Relaxed structures: CuAl with Au on 3 of 10 Cu sites and Ga on 3 of 10 Al sites

The cell and atoms relaxed within their starting symmetry. The learned potential PET-MAD chose the sites of any additives.

The crystal (Al7Au3Cu7Ga3), relaxed in r2SCAN:
20
Lattice="6.5844 -0.0227 -0.0705 2.6893 5.9199 -0.0498 2.643 1.706 7.5709" pbc="T T T"
Cu 3.184 3.341 0.357
Al 4.132 1.089 0.515
Au 7.145 4.58 0.929
Al 1.262 1.868 1.359
Ga 5.261 3.23 1.869
Al 2.828 4.865 2.388
Cu 3.331 2.259 2.766
Al 6.444 5.782 3.19
Cu 7.368 3.419 3.368
Au 4.03 6.762 3.733
Cu 4.554 4.149 4.139
Ga 5.432 1.816 4.36
Cu 8.552 5.342 4.688
Al 2.558 2.774 5.139
Ga 6.627 4.25 5.631
Al 4.123 5.711 6.126
Cu 4.713 3.138 6.525
Al 7.754 6.611 6.826
Cu 8.689 4.255 7.069
Au 2.749 1.711 7.525
